Relaxed structures: I41/amd Sn(101) on Pm-3m ErMg(110)

4 cells of Sn(101) on 4 of ErMg(110), with [1-3-1] along [1-12]; the film is strained by +4.5% and −1.9% in the plane and −0.8% along its normal. The learned potential PET-MAD placed the film on the substrate, for up to three pairs of terminations. DFT then relaxed up to 6 Å on each side of the interface, with the rest of the substrate held and the rest of the film rigid, and the same atoms of each slab alone.

The interface (Er20Mg20Sn40), relaxed in r2SCAN+rVV10:
80
Lattice="7.497 5.3012 0 -7.497 5.3012 0 0 0 38.4" pbc="T T F"
Mg -1.876 2.641 6.927
Mg 1.873 2.641 6.927
Mg -1.876 7.942 6.927
Mg 1.873 7.942 6.927
Er -3.749 5.29 7.081
Er -0.001 5.29 7.081
Er 3.748 5.29 7.081
Er -0.001 10.592 7.081
Er -0.005 2.649 9.616
Er 3.744 2.649 9.616
Er -0.005 7.95 9.616
Er 3.744 7.95 9.616
Mg -5.622 5.301 9.7
Mg -1.874 5.301 9.7
Mg 1.875 5.301 9.7
Mg 5.623 5.301 9.7
Er 0 0 12.35
Mg -1.874 2.651 12.35
Mg 1.874 2.651 12.35
Er -3.749 5.301 12.35
Er 0 5.301 12.35
Er 3.749 5.301 12.35
Mg -1.874 7.952 12.35
Mg 1.874 7.952 12.35
Er 3.746 7.905 14.839
Er 0.038 2.669 14.912
Er 3.738 2.708 15.025
Mg 1.858 5.332 14.976
Mg 5.631 5.333 14.95
Er -0.028 7.981 14.959
Mg -5.48 5.298 15.108
Mg -2.007 5.285 15.123
Mg -1.917 2.756 17.396
Er 3.774 5.334 17.545
Mg 2.081 8.032 17.463
Er 0.044 10.56 17.527
Er -0.039 5.543 17.578
Mg 1.731 2.741 17.676
Mg -1.929 8.047 17.709
Er -3.802 5.412 18.424
Sn -0.574 3.581 19.843
Sn 5.703 5.151 19.923
Sn 1.898 5.516 19.923
Sn 0.555 8.393 19.892
Sn -3.393 2.536 20.084
Sn 3.518 3.017 20.143
Sn 1.157 0.874 20.275
Sn -1.574 6.45 20.401
Sn -3.993 5.047 21.875
Sn 0.029 2.433 22.533
Sn 5.578 3.951 22.621
Sn 1.737 6.212 22.665
Sn 4.657 6.809 22.906
Sn 1.052 9.088 23
Sn -1.105 5.256 23.102
Sn 2.973 2.533 23.164
Sn 0.4 0.775 25.162
Sn -3.349 3.425 25.162
Sn 2.274 4.751 25.162
Sn -1.475 7.401 25.162
Sn -0.423 3.618 25.979
Sn 5.2 4.944 25.979
Sn -4.171 6.269 25.979
Sn 1.452 7.594 25.979
Sn 2.763 3.229 27.973
Sn -0.986 5.879 27.973
Sn 4.637 7.205 27.973
Sn 0.888 9.855 27.973
Sn 0.073 2.109 28.746
Sn -3.675 4.759 28.746
Sn 1.948 6.085 28.746
Sn -1.801 8.735 28.746
Sn -0.573 4.437 30.665
Sn 5.05 5.763 30.665
Sn -4.321 7.088 30.665
Sn 1.302 8.413 30.665
Sn 0.501 0.572 31.344
Sn -3.248 3.222 31.344
Sn 2.375 4.547 31.344
Sn -1.373 7.198 31.344

The strained slab of I41/amd Sn(101) alone (Sn40), relaxed in r2SCAN+rVV10:
40
Lattice="7.497 5.3012 0 -7.497 5.3012 0 0 0 25.6" pbc="T T F"
Sn 1.414 7.797 7.136
Sn -0.467 3.847 7.191
Sn 5.165 5.171 7.176
Sn -4.22 6.496 7.174
Sn -3.131 2.599 7.765
Sn 2.5 3.931 7.758
Sn -6.866 5.223 7.767
Sn -1.257 6.581 7.766
Sn 0.007 2.18 9.684
Sn -3.743 4.851 9.688
Sn 1.876 6.181 9.682
Sn -1.869 8.826 9.693
Sn 2.918 2.458 10.412
Sn -0.824 5.096 10.413
Sn 4.791 6.427 10.417
Sn 1.046 9.079 10.424
Sn 0.465 0.715 12.412
Sn -3.283 3.366 12.412
Sn 2.339 4.691 12.412
Sn -1.409 7.342 12.412
Sn -0.357 3.559 13.229
Sn 5.266 4.884 13.229
Sn -4.106 6.209 13.229
Sn 1.517 7.535 13.229
Sn 2.828 3.169 15.223
Sn -0.92 5.82 15.223
Sn 4.702 7.145 15.223
Sn 0.954 9.796 15.223
Sn 0.139 2.049 15.996
Sn -3.61 4.699 15.996
Sn 2.013 6.025 15.996
Sn -1.735 8.675 15.996
Sn -0.507 4.378 17.916
Sn 5.116 5.703 17.916
Sn -4.256 7.028 17.916
Sn 1.367 8.354 17.916
Sn 0.566 0.512 18.594
Sn -3.182 3.162 18.594
Sn 2.441 4.488 18.594
Sn -1.308 7.138 18.594
